Relaxed structures from a DFT study of an O vacancy near the interface of Si4O5N2 on Si(001)

They can include metastable forms and reference structures, such as a clean host or a free molecule. Learned potentials proposed many of the starting structures, and made any amorphous part.

A reaction's end (H7N22O53Si154, charge +1), relaxed in r2SCAN:
236
Lattice="11.5491 0 0 0 11.5491 0 -0.5436 -0.5228 28.8671" pbc="T T T"
O 10.919 7.29 0.147
O 3.308 11.329 0.33
O 0.403 11.358 0.309
Si 10.309 11.418 0.506
Si 9.305 3.838 0.552
O 5.154 6.03 0.598
Si 4.95 11.255 0.629
Si 2.198 3.568 0.673
Si 4.576 7.541 0.659
Si 5.191 3.286 0.831
Si 9.479 7.448 0.995
Si 2.276 7.598 1.02
Si 1.852 11.36 1.129
Si 9.566 1.792 1.812
O 5.553 8.077 1.85
Si 5.477 5.24 2.039
Si 1.799 5.537 2.032
Si 9.56 9.579 1.962
Si 5.486 1.461 2.143
Si 1.844 1.833 2.248
Si 9.394 5.514 2.216
Si 5.538 9.669 2.293
Si 1.824 9.432 2.389
Si 7.587 1.728 3.267
Si 11.354 1.865 3.419
Si 7.403 5.607 3.409
Si 11.408 5.566 3.431
Si 7.622 9.658 3.393
Si 3.656 5.569 3.512
Si 11.342 9.464 3.522
Si 3.703 1.73 3.645
Si 3.694 9.578 3.751
Si 7.499 3.659 4.737
Si 7.503 7.613 4.702
Si 7.585 -0.058 4.825
Si 11.357 7.505 4.815
Si 11.361 11.457 4.795
Si 3.701 3.697 4.924
Si 11.379 3.712 4.865
Si 3.701 7.521 4.879
Si 3.646 -0.092 5.07
Si 9.408 7.541 6.138
Si 5.665 -0.109 6.24
Si 9.474 -0.094 6.208
Si 1.745 3.696 6.243
Si 5.647 3.687 6.223
Si 9.414 3.714 6.169
Si 1.736 7.544 6.19
Si 5.645 7.564 6.186
Si 1.666 -0.101 6.267
Si 9.417 5.644 7.548
Si 1.706 9.482 7.541
Si 9.443 9.482 7.515
Si 1.721 1.798 7.625
Si 5.631 1.789 7.611
Si 9.45 1.813 7.584
Si 1.743 5.642 7.585
Si 5.649 5.641 7.561
Si 5.62 9.485 7.559
Si 3.678 1.777 8.933
Si 3.696 5.651 8.923
Si 11.352 5.652 8.933
Si 3.647 9.504 8.874
Si 7.54 9.486 8.919
Si 11.354 9.494 8.91
Si 7.539 1.795 8.971
Si 11.359 1.802 8.972
Si 7.533 5.651 8.96
Si 3.656 -0.154 10.278
Si 7.524 -0.153 10.306
Si -0.183 -0.148 10.311
Si -0.181 3.723 10.308
Si 3.683 3.704 10.277
Si 7.527 3.727 10.315
Si -0.18 7.602 10.289
Si 3.656 7.61 10.267
Si 7.529 7.587 10.312
Si 5.57 -0.158 11.641
Si 1.763 3.695 11.648
Si 5.569 7.666 11.637
Si 1.758 -0.159 11.679
Si 9.443 -0.149 11.676
Si 5.589 3.728 11.658
Si 9.45 3.701 11.662
Si 1.742 7.581 11.671
Si 9.467 7.616 11.661
Si 5.505 5.724 12.921
Si 9.514 5.657 12.938
Si 1.739 1.775 13.04
Si 5.59 1.759 12.98
Si 9.412 1.772 13.033
Si 1.747 5.616 12.997
Si 1.797 9.488 13.09
Si 5.616 9.547 13.112
Si 9.434 9.515 13.089
Si 7.508 5.811 14.081
Si -0.214 1.715 14.389
Si 7.471 1.738 14.39
Si 3.699 1.816 14.366
Si -0.155 5.531 14.376
Si 3.63 5.734 14.399
Si -0.163 9.45 14.404
Si 3.715 9.491 14.524
Si 7.542 9.643 14.531
Si 7.291 3.874 15.288
Si 7.489 7.58 15.631
Si 3.676 3.764 15.72
Si -0.12 7.483 15.677
Si -0.223 -0.2 15.806
Si 3.758 -0.054 15.796
Si 11.188 3.582 15.81
Si 3.688 7.573 15.955
Si 7.611 0.001 16.07
Si 9.001 3.864 16.77
Si 5.62 4.468 16.846
Si 9.442 7.114 16.811
H 1.708 1.746 16.94
Si 1.747 0.128 16.982
Si 1.711 3.434 16.966
Si 5.734 6.833 16.991
Si 1.664 7.415 17.222
Si 5.577 -0.017 17.326
N 9.229 5.441 17.401
Si 9.656 -0.053 17.504
H 1.703 5.958 17.6
O 8.279 2.763 17.811
O 5.348 10.123 18.194
O 6.03 3.966 18.384
N 5.63 1.354 18.458
O 6.241 6.982 18.544
N 9.789 7.606 18.46
O 9.472 10.199 18.463
O 10.219 1.099 18.561
Si 6.88 2.604 18.648
O 1.993 3.583 18.551
Si 9.647 5.966 18.953
Si 1.831 -0.05 19.349
O 11.046 5.313 19.437
Si 1.756 8.362 19.457
O 3.38 8.668 19.483
Si 9.377 8.914 19.454
Si 4.408 9.927 19.532
N 3.539 -0.113 19.61
Si 4.529 1.303 19.83
Si 7.104 7.052 19.921
N 1.13 9.978 19.926
N 1.025 1.454 19.958
N 7.785 8.65 20.028
Si 10.841 1.292 20.069
O 7.387 2.315 20.145
Si 1.914 2.99 20.079
N 8.434 5.896 20.128
O 1.266 7.078 20.43
N 3.47 2.497 20.617
Si 0.397 5.671 20.745
O 7.54 -0.313 20.803
O 10.37 9.001 20.782
O 5.388 9.681 20.791
O 10.598 -0.04 20.937
O 10.137 2.477 20.92
O 1.315 4.288 20.933
H 6.109 6.837 20.969
Si 6.992 9.734 21.075
Si -0.086 10.161 21.158
Si 7.041 1.168 21.264
N 5.359 1.129 21.372
Si 8.996 5.639 21.734
N 10.743 5.87 21.996
H 2.906 0.488 22.115
Si 3.877 1.583 22.118
O 8.611 4.149 22.227
Si 9.242 2.667 22.29
O 7.994 1.633 22.481
O 8.093 6.708 22.545
O 7.288 9.273 22.608
O 0.638 10.336 22.608
Si 7.219 7.816 23.327
O 5.636 7.418 23.372
O 10.168 2.47 23.582
O 3.943 2.039 23.675
H 1.23 4.711 23.73
Si 10.958 6.168 23.696
O 10.794 7.755 24.036
Si 1.03 10.867 24.13
H 7.062 4.38 24.332
N 0.855 5.465 24.291
O 3.228 8.09 24.335
O 2.524 -0.078 24.384
O 9.638 5.544 24.431
O 0.043 0.527 24.532
Si 4.705 7.51 24.696
Si 3.583 1.028 24.947
Si 10.511 1.654 24.934
N 7.834 7.751 24.921
N 0.878 9.474 25.103
N 7.103 4.953 25.164
Si 8.381 6.084 25.312
Si 10.903 8.749 25.324
O 4.925 0.268 25.432
O 4.595 6.026 25.38
O 9.79 9.912 25.427
Si 2.195 8.495 25.541
O 9.236 0.919 25.61
N 5.377 8.622 25.825
O -0.472 2.744 25.971
Si 1.344 5.54 25.952
Si 7.059 8.834 26.04
N 7.279 10.556 26.03
O 3.028 1.935 26.163
Si 5.73 5.143 26.17
O 1.809 7.066 26.208
Si 8.91 11.013 26.248
O 2.469 4.455 26.377
Si 5.942 -0.078 26.668
O 10.884 7.895 26.69
O 2.952 9.373 26.657
N 5.093 3.671 26.797
N 8.868 6.148 26.936
Si 3.398 3.287 27.022
N -0.001 5.24 26.994
Si 4.45 9.105 27.176
O 6.499 1.302 27.313
Si -0.387 3.596 27.339
O 6.293 6.033 27.417
Si 10.459 6.499 27.411
O 7.459 8.379 27.554
O 9.236 11.005 27.839
Si 6.074 2.755 27.935
Si 7.628 6.791 27.945
N 5.099 10.542 27.887
O 0.711 2.835 28.234
O 4.38 7.894 28.227
O 9.861 3.558 28.262
O 7.414 3.462 28.501
H 1.209 7.318 28.533
N 3.185 3 28.739

A reaction's end (H7N22O53Si154, charge +1), relaxed in r2SCAN:
236
Lattice="11.5491 0 0 0 11.5491 0 -0.5436 -0.5228 28.8671" pbc="T T T"
O 10.921 7.289 0.146
O 3.31 11.332 0.324
O 0.408 11.361 0.303
Si 9.306 3.837 0.541
Si 10.313 11.419 0.509
O 5.155 6.033 0.591
Si 4.952 11.261 0.625
Si 2.195 3.568 0.672
Si 4.581 7.546 0.655
Si 5.182 3.286 0.826
Si 9.483 7.452 1
Si 2.282 7.599 1.018
Si 1.856 11.362 1.127
Si 9.572 1.796 1.81
O 5.566 8.082 1.839
Si 5.478 5.241 2.033
Si 1.807 5.54 2.034
Si 9.568 9.583 1.966
Si 5.49 1.464 2.14
Si 1.849 1.835 2.247
Si 9.404 5.512 2.209
Si 5.547 9.674 2.287
Si 1.83 9.435 2.386
Si 7.593 1.732 3.264
Si 11.36 1.87 3.418
Si 7.41 5.606 3.403
Si 11.415 5.57 3.433
Si 7.629 9.662 3.393
Si 3.666 5.574 3.514
Si 11.351 9.467 3.523
Si 3.709 1.734 3.643
Si 3.703 9.581 3.745
Si 7.508 3.661 4.737
Si 7.512 7.614 4.7
Si 7.594 -0.053 4.823
Si 11.37 -0.087 4.794
Si 11.365 7.51 4.82
Si 3.712 3.699 4.925
Si 11.387 3.715 4.867
Si 3.712 7.528 4.88
Si 3.654 -0.089 5.066
Si 9.415 7.548 6.142
Si 5.673 -0.102 6.236
Si 9.484 -0.088 6.205
Si 1.756 3.699 6.244
Si 5.657 3.689 6.226
Si 9.423 3.716 6.172
Si 1.747 7.55 6.192
Si 5.656 7.571 6.188
Si 1.677 -0.096 6.265
Si 9.428 5.648 7.548
Si 1.717 9.491 7.543
Si 9.451 9.495 7.52
Si 1.735 1.801 7.627
Si 5.642 1.789 7.614
Si 9.462 1.813 7.587
Si 1.756 5.646 7.585
Si 5.661 5.645 7.561
Si 5.632 9.498 7.56
Si 3.691 1.779 8.939
Si 3.708 5.655 8.924
Si 11.364 5.655 8.932
Si 3.659 9.515 8.876
Si 7.548 9.513 8.926
Si 11.367 9.506 8.913
Si 7.551 1.79 8.976
Si 11.374 1.805 8.975
Si 7.545 5.655 8.96
Si -0.165 -0.14 10.323
Si 3.669 -0.149 10.292
Si 7.536 -0.138 10.344
Si -0.165 3.727 10.308
Si 3.696 3.708 10.28
Si 7.538 3.724 10.308
Si -0.163 7.608 10.282
Si 3.671 7.619 10.262
Si 7.541 7.605 10.296
Si 9.475 7.637 11.642
Si 5.589 7.681 11.623
Si 1.773 -0.148 11.698
Si 5.567 -0.141 11.68
Si 9.473 -0.132 11.706
Si 1.777 3.697 11.653
Si 5.607 3.725 11.656
Si 9.46 3.698 11.653
Si 1.759 7.588 11.664
Si 5.54 5.734 12.89
Si 9.51 5.672 12.893
Si 5.567 1.786 13.024
Si 1.77 5.626 12.987
Si 1.752 1.787 13.062
Si 9.45 1.798 13.065
Si 1.812 9.485 13.094
Si 5.622 9.537 13.128
Si 9.468 9.511 13.101
Si 7.53 5.81 14.073
Si -0.175 5.54 14.315
Si 7.485 1.734 14.386
Si -0.176 1.75 14.443
Si 3.674 1.852 14.442
Si 3.687 5.727 14.36
Si -0.131 9.45 14.434
Si 3.716 9.48 14.544
Si 7.566 9.635 14.526
Si 7.312 3.87 15.279
Si 7.534 7.575 15.635
Si -0.046 7.445 15.67
Si -0.189 -0.192 15.815
Si 3.747 -0.069 15.802
Si -0.257 3.667 15.826
Si 3.627 3.842 15.781
Si 3.705 7.521 15.944
Si 7.628 -0.012 16.059
Si 9.051 3.839 16.726
Si 5.636 4.469 16.824
Si 9.513 7.104 16.79
Si 1.759 0.219 16.992
Si 5.764 6.825 16.974
H 1.759 1.718 17.061
Si 1.711 4.434 17.073
Si 1.717 7.022 17.203
Si 5.587 -0.038 17.293
N 9.277 5.416 17.4
Si 9.671 -0.078 17.488
O 8.308 2.763 17.792
O 5.374 10.102 18.177
N 5.644 1.336 18.428
O 6.053 3.956 18.365
O 6.242 6.97 18.547
N 9.816 7.576 18.48
O 9.492 10.165 18.453
O 10.202 1.071 18.567
Si 6.898 2.589 18.614
O 1.739 3.756 18.603
H -0.037 4.672 18.853
Si 9.55 5.974 18.939
Si 1.838 -0.113 19.296
Si 1.785 8.252 19.407
O 3.396 8.616 19.407
O 11.03 5.238 19.496
Si 9.39 8.901 19.459
Si 4.414 9.893 19.494
N 3.547 -0.152 19.599
Si 4.526 1.279 19.779
N 1.03 1.421 19.944
Si 7.079 7.054 19.926
N 1.151 9.883 19.89
Si 1.887 2.965 20.038
N 7.797 8.631 20.031
Si 10.854 1.246 20.058
O 7.4 2.3 20.117
N 8.413 5.871 20.148
N 3.466 2.499 20.533
O 1.295 6.998 20.475
O 7.521 -0.328 20.783
O 10.381 8.958 20.79
O 5.382 9.632 20.765
O 10.629 -0.095 20.916
O 10.147 2.436 20.916
Si 0.458 5.641 20.894
O 1.281 4.222 21.016
H 6.095 6.832 20.981
Si 6.982 9.72 21.062
Si -0.048 10.106 21.133
Si 7.03 1.159 21.233
N 5.347 1.135 21.334
Si 8.968 5.618 21.759
N 10.722 5.863 22.009
H 2.869 0.524 22.068
Si 3.864 1.597 22.067
O 8.612 4.119 22.218
Si 9.239 2.631 22.276
O 7.985 1.609 22.458
O 8.075 6.698 22.549
O 7.278 9.266 22.599
O 0.676 10.304 22.583
Si 7.206 7.818 23.329
O 5.627 7.413 23.371
O 3.941 2.043 23.63
O 10.16 2.459 23.577
Si 10.938 6.167 23.721
H 1.051 4.564 23.821
O 10.797 7.749 24.046
Si 1.043 10.861 24.102
N 0.841 5.445 24.279
O 3.226 8.096 24.325
O 2.534 -0.077 24.356
H 7.058 4.362 24.353
O 9.61 5.538 24.423
O 0.045 0.518 24.494
Si 4.699 7.514 24.697
Si 3.59 1.038 24.912
Si 10.523 1.643 24.925
N 7.827 7.755 24.919
N 0.878 9.48 25.093
N 7.089 4.959 25.167
Si 8.363 6.088 25.32
Si 10.906 8.757 25.331
O 4.931 0.283 25.409
O 4.584 6.036 25.388
O 9.787 9.91 25.428
Si 2.192 8.498 25.53
O 9.253 0.916 25.615
N 5.373 8.632 25.818
O -0.443 2.74 25.949
Si 1.335 5.535 25.948
Si 7.054 8.843 26.039
N 7.279 10.564 26.024
O 3.03 1.946 26.127
Si 5.718 5.15 26.177
O 1.792 7.064 26.174
Si 8.91 11.014 26.252
O 2.459 4.453 26.37
Si 5.938 -0.068 26.655
O 10.888 7.897 26.693
O 2.945 9.367 26.653
N 5.086 3.676 26.795
N 8.865 6.158 26.936
Si 3.394 3.284 27.012
N -0.01 5.235 26.988
Si 4.446 9.112 27.173
O 6.498 1.312 27.3
Si -0.392 3.588 27.327
O 6.292 6.044 27.416
Si 10.458 6.501 27.413
O 7.455 8.387 27.551
O 9.235 11 27.841
Si 6.068 2.759 27.936
N 5.093 10.553 27.873
Si 7.626 6.801 27.951
O 0.696 2.836 28.239
O 9.834 3.534 28.216
O 4.38 7.899 28.221
O 7.4 3.47 28.51
H 1.217 7.312 28.528
N 3.177 2.993 28.726

A reaction's end (H7N22O53Si154, charge +1), relaxed in HSE06:
236
Lattice="11.5491 0 0 0 11.5491 0 -0.5436 -0.5228 28.8671" pbc="T T T"
O 10.915 7.284 0.152
O 3.302 11.323 0.343
O 0.396 11.358 0.327
Si 10.304 11.418 0.522
Si 9.302 3.83 0.568
O 5.153 6.034 0.613
Si 4.942 11.25 0.632
Si 2.197 3.569 0.671
Si 4.575 7.542 0.678
Si 5.179 3.291 0.833
Si 9.478 7.447 0.997
Si 2.275 7.59 1.04
Si 1.848 11.356 1.138
Si 9.569 1.79 1.828
O 5.556 8.079 1.862
Si 5.47 5.241 2.05
Si 1.803 5.529 2.048
Si 9.56 9.576 1.972
Si 5.482 1.462 2.139
Si 1.847 1.833 2.247
Si 9.389 5.514 2.223
Si 5.537 9.669 2.299
Si 1.819 9.429 2.396
Si 7.585 1.725 3.267
Si 11.36 1.865 3.424
Si 7.399 5.604 3.419
Si 11.406 5.562 3.437
Si 7.622 9.656 3.397
Si 3.655 5.567 3.524
Si 11.34 9.459 3.53
Si 3.704 1.729 3.644
Si 3.692 9.575 3.752
Si 7.501 3.652 4.739
Si 7.503 7.612 4.705
Si 7.587 -0.06 4.824
Si 11.357 7.501 4.821
Si 11.365 11.456 4.793
Si 3.707 3.691 4.928
Si 11.381 3.709 4.87
Si 3.702 7.521 4.884
Si 3.647 11.455 5.067
Si 9.407 7.539 6.14
Si 5.667 -0.113 6.231
Si 9.479 -0.095 6.201
Si 1.75 3.691 6.243
Si 5.652 3.679 6.224
Si 9.416 3.707 6.169
Si 1.738 7.541 6.191
Si 5.647 7.563 6.188
Si 1.669 -0.105 6.262
Si 9.421 5.638 7.543
Si 1.711 9.482 7.537
Si 9.446 9.486 7.511
Si 1.728 1.791 7.62
Si 5.636 1.778 7.605
Si 9.456 1.804 7.58
Si 1.749 5.637 7.581
Si 5.654 5.636 7.556
Si 5.625 9.489 7.556
Si 3.685 1.766 8.925
Si 3.703 5.645 8.916
Si 11.356 5.644 8.924
Si 3.652 9.506 8.868
Si 7.544 9.499 8.914
Si 11.359 9.496 8.902
Si 7.544 1.776 8.961
Si 11.367 1.792 8.964
Si 7.538 5.644 8.953
Si -0.172 -0.151 10.31
Si 3.664 -0.158 10.281
Si 7.532 -0.151 10.324
Si -0.172 3.713 10.294
Si 3.691 3.694 10.263
Si 7.53 3.707 10.291
Si -0.172 7.599 10.27
Si 3.664 7.609 10.251
Si 7.537 7.593 10.286
Si 1.774 3.677 11.632
Si 5.599 3.706 11.637
Si 9.451 3.671 11.63
Si 1.75 7.575 11.648
Si 9.471 7.623 11.632
Si 5.584 7.677 11.608
Si 1.767 -0.156 11.68
Si 5.569 -0.149 11.657
Si 9.464 -0.143 11.685
Si 9.496 5.643 12.863
Si 5.543 5.721 12.856
Si 1.745 1.773 13.047
Si 5.572 1.77 13.007
Si 9.445 1.777 13.049
Si 1.758 5.607 12.959
Si 1.806 9.476 13.071
Si 5.625 9.537 13.108
Si 9.453 9.505 13.08
Si 7.523 5.795 14.048
Si -0.188 5.466 14.278
Si 3.685 5.69 14.316
Si -0.184 1.724 14.427
Si 7.485 1.733 14.374
Si 3.676 1.822 14.411
Si -0.141 9.452 14.399
Si 3.713 9.491 14.513
Si 7.56 9.644 14.517
Si 7.326 3.868 15.273
Si -0.123 7.415 15.567
Si 7.539 7.568 15.592
Si 3.632 3.805 15.73
Si -0.196 -0.21 15.807
Si 3.733 -0.074 15.803
Si -0.287 3.618 15.83
Si 3.783 7.519 15.877
Si 7.621 0.002 16.053
Si 9.046 3.866 16.752
Si 5.63 4.445 16.797
Si 1.751 6.755 16.795
Si 9.48 7.084 16.795
Si 1.743 0.203 17.002
H 1.724 1.704 17.017
Si 1.707 4.263 17.045
Si 5.806 6.791 16.958
Si 5.574 -0.019 17.292
N 9.272 5.435 17.416
Si 9.67 -0.042 17.481
O 8.288 2.761 17.773
H 1.392 7.828 18.237
O 5.351 10.118 18.162
O 6.031 3.945 18.338
N 5.635 1.344 18.426
N 9.809 7.625 18.429
O 9.477 10.214 18.445
O 10.227 1.107 18.542
O 6.284 6.965 18.515
Si 6.89 2.592 18.606
O 1.986 3.7 18.554
Si 9.689 5.994 18.956
Si 1.841 -0.042 19.332
O 3.378 8.662 19.419
Si 9.385 8.931 19.426
O 11.112 5.399 19.451
Si 4.418 9.935 19.494
N 3.55 -0.116 19.596
Si 1.797 8.387 19.674
Si 4.534 1.308 19.795
N 1.039 1.477 19.938
Si 7.135 7.051 19.898
Si 10.86 1.312 20.04
Si 1.923 3.021 20.034
N 7.798 8.654 20.006
N 1.172 9.976 20.011
O 7.395 2.299 20.102
N 8.479 5.918 20.129
N 3.476 2.503 20.573
O 1.338 7.074 20.556
O 7.525 -0.324 20.803
Si 0.42 5.666 20.803
O 10.378 9.019 20.757
O 5.384 9.654 20.752
O 10.612 -0.022 20.904
O 10.149 2.478 20.911
H 6.132 6.829 20.939
O 1.32 4.283 20.963
Si 6.986 9.722 21.055
Si 7.038 1.169 21.232
Si -0.102 10.183 21.181
N 5.358 1.142 21.337
Si 9.006 5.644 21.742
N 10.75 5.881 22.02
H 2.901 0.499 22.082
Si 3.876 1.593 22.08
O 8.632 4.147 22.213
Si 9.246 2.66 22.275
O 7.989 1.64 22.446
O 8.078 6.695 22.545
O 7.267 9.251 22.585
O 0.584 10.356 22.642
Si 7.202 7.806 23.32
O 5.62 7.412 23.372
O 3.952 2.033 23.642
O 10.151 2.441 23.581
Si 10.955 6.17 23.721
H 1.193 4.68 23.757
O 10.801 7.752 24.068
Si 1.016 10.883 24.154
N 0.848 5.457 24.303
O 3.225 8.081 24.342
O 2.512 -0.058 24.366
H 7.068 4.37 24.351
O 9.624 5.55 24.428
O 0.038 0.535 24.579
Si 4.702 7.504 24.704
Si 3.586 1.038 24.923
Si 10.489 1.652 24.949
N 7.817 7.752 24.914
N 0.881 9.48 25.114
N 7.104 4.956 25.171
Si 8.373 6.093 25.312
Si 10.908 8.753 25.35
O 4.912 0.262 25.424
O 4.603 6.024 25.39
Si 2.194 8.49 25.546
O 9.786 9.904 25.457
O 9.222 0.908 25.621
N 5.37 8.617 25.832
O 11.036 2.753 25.983
Si 1.339 5.537 25.962
Si 7.05 8.833 26.041
N 7.269 10.553 26.038
O 3.043 1.956 26.134
Si 5.736 5.144 26.18
O 1.799 7.064 26.206
Si 8.9 11.008 26.268
O 2.467 4.46 26.385
Si 5.923 -0.084 26.665
O 10.897 7.9 26.713
O 2.951 9.361 26.662
N 5.096 3.676 26.806
N 8.873 6.165 26.93
Si 3.402 3.292 27.018
N -0.006 5.239 27
Si 4.446 9.097 27.186
O 6.468 1.297 27.311
Si -0.401 3.601 27.35
O 6.304 6.029 27.426
Si 10.461 6.503 27.419
O 7.454 8.378 27.55
Si 6.066 2.749 27.943
Si 7.635 6.797 27.943
N 5.088 10.537 27.888
O 9.224 11.006 27.858
O 0.7 2.844 28.24
O 4.371 7.898 28.247
O 9.857 3.57 28.284
O 7.413 3.427 28.516
H 1.214 7.297 28.549
N 3.18 2.999 28.732

A reaction's end (H7N22O53Si154, charge +1), relaxed in HSE06:
236
Lattice="11.5491 0 0 0 11.5491 0 -0.5436 -0.5228 28.8671" pbc="T T T"
O 10.922 7.274 0.143
O 3.304 11.323 0.341
O 0.4 11.359 0.327
Si 10.309 11.415 0.529
Si 9.308 3.823 0.55
O 5.155 6.037 0.612
Si 4.944 11.254 0.631
Si 2.197 3.57 0.675
Si 4.58 7.546 0.678
Si 5.173 3.293 0.83
Si 9.487 7.445 0.994
Si 2.282 7.592 1.045
Si 1.851 11.358 1.141
Si 9.574 1.791 1.829
O 5.563 8.083 1.859
Si 5.473 5.242 2.049
Si 9.569 9.573 1.976
Si 5.484 1.466 2.139
Si 1.811 5.532 2.054
Si 9.402 5.508 2.213
Si 1.852 1.835 2.252
Si 5.543 9.674 2.299
Si 1.826 9.433 2.402
Si 7.588 1.729 3.269
Si 11.364 1.869 3.428
Si 7.41 5.602 3.413
Si 11.412 5.564 3.441
Si 7.629 9.658 3.4
Si 3.664 5.573 3.53
Si 11.348 9.463 3.537
Si 3.71 1.733 3.649
Si 3.701 9.581 3.757
Si 7.507 3.656 4.743
Si 7.511 7.612 4.706
Si 7.593 -0.055 4.827
Si 11.363 7.505 4.827
Si 11.37 11.461 4.8
Si 3.713 3.696 4.934
Si 11.387 3.712 4.876
Si 3.711 7.528 4.89
Si 3.654 -0.087 5.074
Si 9.414 7.546 6.147
Si 5.674 -0.104 6.24
Si 9.484 -0.088 6.209
Si 1.757 3.697 6.25
Si 5.659 3.686 6.232
Si 9.421 3.713 6.177
Si 1.745 7.547 6.198
Si 5.657 7.57 6.194
Si 1.676 -0.097 6.27
Si 1.717 9.49 7.545
Si 9.451 9.495 7.522
Si 1.734 1.799 7.63
Si 5.644 1.787 7.618
Si 9.461 1.812 7.591
Si 1.756 5.644 7.589
Si 5.661 5.644 7.564
Si 9.427 5.645 7.551
Si 5.633 9.498 7.563
Si 3.691 1.777 8.939
Si 3.709 5.655 8.925
Si 11.363 5.654 8.933
Si 3.66 9.515 8.876
Si 7.549 9.513 8.928
Si 11.366 9.506 8.913
Si 7.552 1.789 8.979
Si 11.373 1.803 8.977
Si 7.544 5.655 8.963
Si 3.669 -0.151 10.293
Si -0.165 -0.141 10.323
Si 7.536 -0.14 10.346
Si -0.164 3.727 10.307
Si 3.697 3.707 10.278
Si 7.539 3.723 10.308
Si -0.164 7.609 10.28
Si 3.67 7.619 10.261
Si 7.541 7.605 10.296
Si 1.779 3.697 11.649
Si 9.461 3.698 11.649
Si 9.476 7.64 11.638
Si 5.588 7.683 11.62
Si 1.773 -0.149 11.697
Si 5.567 -0.142 11.679
Si 9.474 -0.132 11.705
Si 5.606 3.724 11.652
Si 1.758 7.589 11.661
Si 5.537 5.734 12.882
Si 9.514 5.674 12.885
Si 5.567 1.787 13.021
Si 1.772 5.628 12.981
Si 1.753 1.788 13.057
Si 9.452 1.799 13.06
Si 1.812 9.485 13.092
Si 5.621 9.537 13.126
Si 9.468 9.511 13.098
Si 7.529 5.81 14.056
Si -0.172 5.542 14.307
Si 7.486 1.735 14.378
Si -0.174 1.755 14.436
Si 3.673 1.854 14.436
Si 3.688 5.728 14.353
Si -0.131 9.451 14.431
Si 3.715 9.478 14.54
Si 7.566 9.636 14.522
Si 7.313 3.875 15.266
Si 7.536 7.569 15.618
Si -0.044 7.443 15.663
Si -0.191 -0.187 15.806
Si 3.742 -0.067 15.793
Si -0.258 3.674 15.815
Si 3.625 3.845 15.77
Si 3.71 7.517 15.937
Si 7.624 -0.008 16.052
Si 9.049 3.844 16.716
Si 5.636 4.471 16.807
Si 9.511 7.097 16.778
Si 1.756 0.233 16.98
H 1.753 1.734 17.033
Si 5.772 6.822 16.965
Si 1.71 4.441 17.063
Si 1.722 7.02 17.194
Si 5.579 -0.029 17.285
N 9.283 5.416 17.399
Si 9.669 -0.071 17.479
O 8.298 2.761 17.768
O 5.368 10.116 18.167
O 6.047 3.952 18.344
N 5.635 1.344 18.414
O 9.489 10.169 18.434
O 6.265 6.971 18.531
N 9.802 7.583 18.461
O 10.201 1.07 18.561
Si 6.893 2.589 18.595
O 1.732 3.765 18.593
H -0.032 4.697 18.854
Si 9.552 5.986 18.934
Si 1.839 -0.104 19.284
Si 1.795 8.258 19.398
O 3.401 8.627 19.393
Si 9.39 8.911 19.444
O 11.035 5.262 19.492
Si 4.414 9.906 19.484
N 3.546 -0.141 19.586
Si 4.522 1.29 19.766
N 1.031 1.429 19.929
Si 7.09 7.065 19.917
N 1.161 9.888 19.876
Si 10.857 1.244 20.049
Si 1.884 2.975 20.026
N 7.801 8.644 20.026
O 7.399 2.294 20.094
N 8.423 5.888 20.149
N 3.459 2.503 20.523
O 1.303 7.008 20.466
O 7.515 -0.325 20.799
O 10.393 8.963 20.763
O 5.382 9.642 20.752
O 10.645 -0.098 20.901
O 10.15 2.42 20.922
Si 0.463 5.656 20.887
O 1.281 4.236 21.001
H 6.097 6.846 20.967
Si 6.978 9.723 21.06
Si -0.036 10.106 21.119
Si 7.024 1.168 21.22
N 5.343 1.15 21.315
Si 8.976 5.627 21.759
N 10.73 5.88 22.007
H 2.871 0.521 22.054
Si 3.861 1.598 22.053
O 8.637 4.123 22.205
Si 9.239 2.628 22.276
O 7.968 1.629 22.446
O 8.065 6.694 22.546
O 7.263 9.256 22.592
O 0.675 10.301 22.575
Si 7.194 7.811 23.325
O 5.617 7.408 23.372
O 3.946 2.033 23.618
O 10.139 2.438 23.586
Si 10.937 6.171 23.722
H 1.056 4.572 23.808
O 10.794 7.747 24.062
Si 1.038 10.856 24.095
O 2.521 -0.066 24.345
N 0.833 5.44 24.279
O 3.227 8.082 24.332
H 7.063 4.355 24.361
O 9.602 5.545 24.407
O 0.031 0.502 24.492
Si 4.7 7.505 24.704
Si 3.589 1.036 24.903
Si 10.512 1.624 24.933
N 7.812 7.752 24.915
N 0.881 9.474 25.087
N 7.093 4.956 25.169
Si 8.361 6.092 25.312
Si 10.911 8.751 25.346
O 4.918 0.266 25.408
O 4.597 6.029 25.394
Si 2.191 8.485 25.532
O 9.784 9.892 25.464
O 9.25 0.894 25.628
N 5.366 8.622 25.829
Si 1.331 5.524 25.945
O -0.458 2.718 25.962
Si 7.046 8.836 26.042
N 7.271 10.556 26.038
O 3.044 1.951 26.116
Si 5.729 5.145 26.183
O 1.787 7.052 26.171
Si 8.904 11 26.276
O 2.459 4.447 26.365
Si 5.921 -0.08 26.657
O 10.908 7.888 26.703
O 2.94 9.346 26.659
N 5.091 3.676 26.802
N 8.873 6.165 26.923
Si 3.398 3.285 27.009
N -0.014 5.221 26.982
Si 4.439 9.1 27.184
O 6.466 1.302 27.303
Si -0.398 3.576 27.332
O 6.306 6.031 27.424
Si 10.463 6.493 27.411
O 7.454 8.378 27.548
Si 6.06 2.75 27.943
Si 7.638 6.797 27.944
N 5.079 10.543 27.879
O 9.224 10.996 27.864
O 9.835 3.532 28.23
O 4.374 7.9 28.244
O 0.692 2.841 28.251
O 7.402 3.432 28.523
H 1.222 7.291 28.551
N 3.175 2.998 28.723
